Relaxed crystal structures

Ti4Mn2O (Fd-3m), relaxed in r2SCAN:
{"group": "Fd-3m", "origin": 2, "cell": {"a": 11.457}, "sites": [["Ti", "48f", 0.3113, 0.125, 0.125], ["Ti", "16d", 0.5, 0.5, 0.5], ["Mn", "32e", 0.2913, 0.2913, 0.2913], ["O", "16c", 0, 0, 0]]}

Ti4Mn2O (Fd-3m), no spin, relaxed in r2SCAN:
{"group": "Fd-3m", "origin": 2, "cell": {"a": 11.234}, "sites": [["Ti", "48f", 0.3131, 0.125, 0.125], ["Ti", "16d", 0.5, 0.5, 0.5], ["Mn", "32e", 0.2919, 0.2919, 0.2919], ["O", "16c", 0, 0, 0]]}

Ti7MnAl24 (P4/mmm), relaxed in r2SCAN:
{"group": "P4/mmm", "cell": {"a": 7.648, "c": 8.495}, "sites": [["Mn", "1a", 0, 0, 0], ["Ti", "2f", 0, 0.5, 0], ["Ti", "1c", 0.5, 0.5, 0], ["Ti", "4k", 0.2487, 0.2487, 0.5], ["Al", "4j", 0.2465, 0.2465, 0], ["Al", "1b", 0, 0, 0.5], ["Al", "2e", 0, 0.5, 0.5], ["Al", "1d", 0.5, 0.5, 0.5], ["Al", "8s", 0.2512, 0, 0.25], ["Al", "8t", 0.2495, 0.5, 0.2488]]}

Ti7CrAl24 (P4/mmm), relaxed in r2SCAN:
{"group": "P4/mmm", "cell": {"a": 7.642, "c": 8.51}, "sites": [["Cr", "1a", 0, 0, 0], ["Ti", "2f", 0, 0.5, 0], ["Ti", "1c", 0.5, 0.5, 0], ["Ti", "4k", 0.2491, 0.2491, 0.5], ["Al", "4j", 0.2474, 0.2474, 0], ["Al", "1b", 0, 0, 0.5], ["Al", "2e", 0, 0.5, 0.5], ["Al", "1d", 0.5, 0.5, 0.5], ["Al", "8s", 0.2503, 0, 0.2494], ["Al", "8t", 0.2495, 0.5, 0.2486]]}

Ti12MnAl3 (P-6m2), relaxed in r2SCAN:
{"group": "P-6m2", "cell": {"a": 5.742, "c": 9.285}, "sites": [["Mn", "1c", "1/3", "2/3", 0], ["Al", "1d", "1/3", "2/3", 0.5], ["Al", "2i", "2/3", "1/3", 0.2506], ["Ti", "3j", 0.8289, 0.1711, 0], ["Ti", "3k", 0.8297, 0.1703, 0.5], ["Ti", "6n", 0.1706, 0.8294, 0.2508]]}

Ti12CrAl3 (P-6m2), relaxed in r2SCAN:
{"group": "P-6m2", "cell": {"a": 5.758, "c": 9.273}, "sites": [["Cr", "1c", "1/3", "2/3", 0], ["Al", "1d", "1/3", "2/3", 0.5], ["Al", "2i", "2/3", "1/3", 0.2505], ["Ti", "3j", 0.8296, 0.1704, 0], ["Ti", "3k", 0.8295, 0.1705, 0.5], ["Ti", "6n", 0.1703, 0.8297, 0.2498]]}

Ti24CrAl7 (P-6m2), relaxed in r2SCAN:
{"group": "P-6m2", "cell": {"a": 5.752, "c": 18.532}, "sites": [["Cr", "1c", "1/3", "2/3", 0], ["Al", "1d", "1/3", "2/3", 0.5], ["Al", "2h", "1/3", "2/3", 0.2506], ["Al", "2i", "2/3", "1/3", 0.1254], ["Al", "2i", "2/3", "1/3", 0.3751], ["Ti", "3j", 0.8295, 0.1705, 0], ["Ti", "3k", 0.8298, 0.1702, 0.5], ["Ti", "6n", 0.1706, 0.8294, 0.1246], ["Ti", "6n", 0.8296, 0.1704, 0.2503], ["Ti", "6n", 0.17, 0.83, 0.3748]]}

Ti16CrAl15 (P4/mmm), relaxed in r2SCAN:
{"group": "P4/mmm", "cell": {"a": 7.948, "c": 8.169}, "sites": [["Cr", "1a", 0, 0, 0], ["Al", "2f", 0, 0.5, 0], ["Al", "1c", 0.5, 0.5, 0], ["Al", "4j", 0.2494, 0.2494, 0], ["Al", "1b", 0, 0, 0.5], ["Al", "2e", 0, 0.5, 0.5], ["Al", "1d", 0.5, 0.5, 0.5], ["Al", "4k", 0.2488, 0.2488, 0.5], ["Ti", "8s", 0.2468, 0, 0.246], ["Ti", "8t", 0.2503, 0.5, 0.2508]]}

Ti20CrAl11 (P4/mmm), relaxed in r2SCAN:
{"group": "P4/mmm", "cell": {"a": 8.015, "c": 8.168}, "sites": [["Cr", "1a", 0, 0, 0], ["Al", "2f", 0, 0.5, 0], ["Al", "1c", 0.5, 0.5, 0], ["Ti", "4j", 0.254, 0.254, 0], ["Al", "1b", 0, 0, 0.5], ["Al", "2e", 0, 0.5, 0.5], ["Al", "1d", 0.5, 0.5, 0.5], ["Al", "4k", 0.2496, 0.2496, 0.5], ["Ti", "8s", 0.2479, 0, 0.2529], ["Ti", "8t", 0.2496, 0.5, 0.2523]]}

Ti11CrAl4 (Amm2), relaxed in r2SCAN:
{"group": "Amm2", "cell": {"a": 9.241, "b": 5.673, "c": 10.094}, "sites": [["Cr", "2a", 0, 0, 0.83], ["Al", "2a", 0, 0, 0.3392], ["Ti", "4d", 0, 0.2503, 0.0898], ["Ti", "2b", 0.5, 0, 0.8372], ["Al", "2b", 0.5, 0, 0.3455], ["Ti", "4e", 0.5, 0.2527, 0.0922], ["Al", "4c", 0.2499, 0, 0.6768], ["Ti", "4c", 0.2524, 0, 0.1858], ["Ti", "8f", 0.2458, 0.2501, 0.9295]]}

Ti17CrAl6 (Amm2), relaxed in r2SCAN:
{"group": "Amm2", "cell": {"a": 13.881, "b": 5.709, "c": 10.026}, "sites": [["Cr", "2a", 0, 0, 0.8309], ["Al", "2a", 0, 0, 0.3385], ["Ti", "4d", 0, 0.2506, 0.0908], ["Al", "4c", 0.1664, 0, 0.6756], ["Ti", "4c", 0.1684, 0, 0.1829], ["Ti", "8f", 0.1634, 0.2508, 0.9271], ["Ti", "4c", 0.3319, 0, 0.839], ["Al", "4c", 0.333, 0, 0.345], ["Ti", "8f", 0.3333, 0.2539, 0.0941], ["Al", "2b", 0.5, 0, 0.6785], ["Ti", "2b", 0.5, 0, 0.184], ["Ti", "4e", 0.5, 0.2538, 0.9283]]}

Ti15CrAl16 (P4/mmm), relaxed in r2SCAN:
{"group": "P4/mmm", "cell": {"a": 7.942, "c": 8.141}, "sites": [["Cr", "1a", 0, 0, 0], ["Ti", "2f", 0, 0.5, 0], ["Ti", "1c", 0.5, 0.5, 0], ["Ti", "4j", 0.248, 0.248, 0], ["Ti", "1b", 0, 0, 0.5], ["Ti", "2e", 0, 0.5, 0.5], ["Ti", "1d", 0.5, 0.5, 0.5], ["Ti", "4k", 0.248, 0.248, 0.5], ["Al", "8s", 0.2487, 0, 0.2487], ["Al", "8t", 0.2495, 0.5, 0.2502]]}

Ti7MnAl24 (P4mm), relaxed in r2SCAN:
{"group": "P4mm", "cell": {"a": 5.48, "c": 16.493}, "sites": [["Mn", "1a", 0, 0, 0.1244], ["Ti", "1a", 0, 0, 0.8818], ["Al", "1a", 0, 0, 0.3739], ["Al", "1a", 0, 0, 0.6254], ["Ti", "1b", 0.5, 0.5, 0.1193], ["Ti", "1b", 0.5, 0.5, 0.88], ["Al", "1b", 0.5, 0.5, 0.3744], ["Al", "1b", 0.5, 0.5, 0.625], ["Ti", "2c", 0.5, 0, 0.619], ["Ti", "2c", 0.5, 0, 0.3798], ["Al", "2c", 0.5, 0, 0.8768], ["Al", "2c", 0.5, 0, 0.1252], ["Al", "4d", 0.2489, 0.2489, 0.0018], ["Al", "4d", 0.2511, 0.2511, 0.2493], ["Al", "4d", 0.2501, 0.2501, 0.4996], ["Al", "4d", 0.2503, 0.2503, 0.7505]]}

Ti7MnAl24 (Pm-3m), relaxed in r2SCAN:
{"group": "Pm-3m", "cell": {"a": 7.905}, "sites": [["Mn", "1a", 0, 0, 0], ["Ti", "3d", 0.5, 0, 0], ["Ti", "3c", 0, 0.5, 0.5], ["Ti", "1b", 0.5, 0.5, 0.5], ["Al", "12i", 0, 0.2482, 0.2482], ["Al", "12j", 0.5, 0.2487, 0.2487]]}

Ti7MnAl24 (P4/mmm), relaxed in r2SCAN:
{"group": "P4/mmm", "cell": {"a": 3.821, "c": 33.883}, "sites": [["Mn", "1a", 0, 0, 0], ["Al", "1c", 0.5, 0.5, 0], ["Ti", "2h", 0.5, 0.5, 0.1205], ["Al", "2g", 0, 0, 0.1225], ["Ti", "2g", 0, 0, 0.2471], ["Al", "2h", 0.5, 0.5, 0.2477], ["Ti", "2h", 0.5, 0.5, 0.3736], ["Al", "2g", 0, 0, 0.3737], ["Ti", "1b", 0, 0, 0.5], ["Al", "1d", 0.5, 0.5, 0.5], ["Al", "4i", 0, 0.5, 0.0589], ["Al", "4i", 0, 0.5, 0.1842], ["Al", "4i", 0, 0.5, 0.3104], ["Al", "4i", 0, 0.5, 0.4368]]}
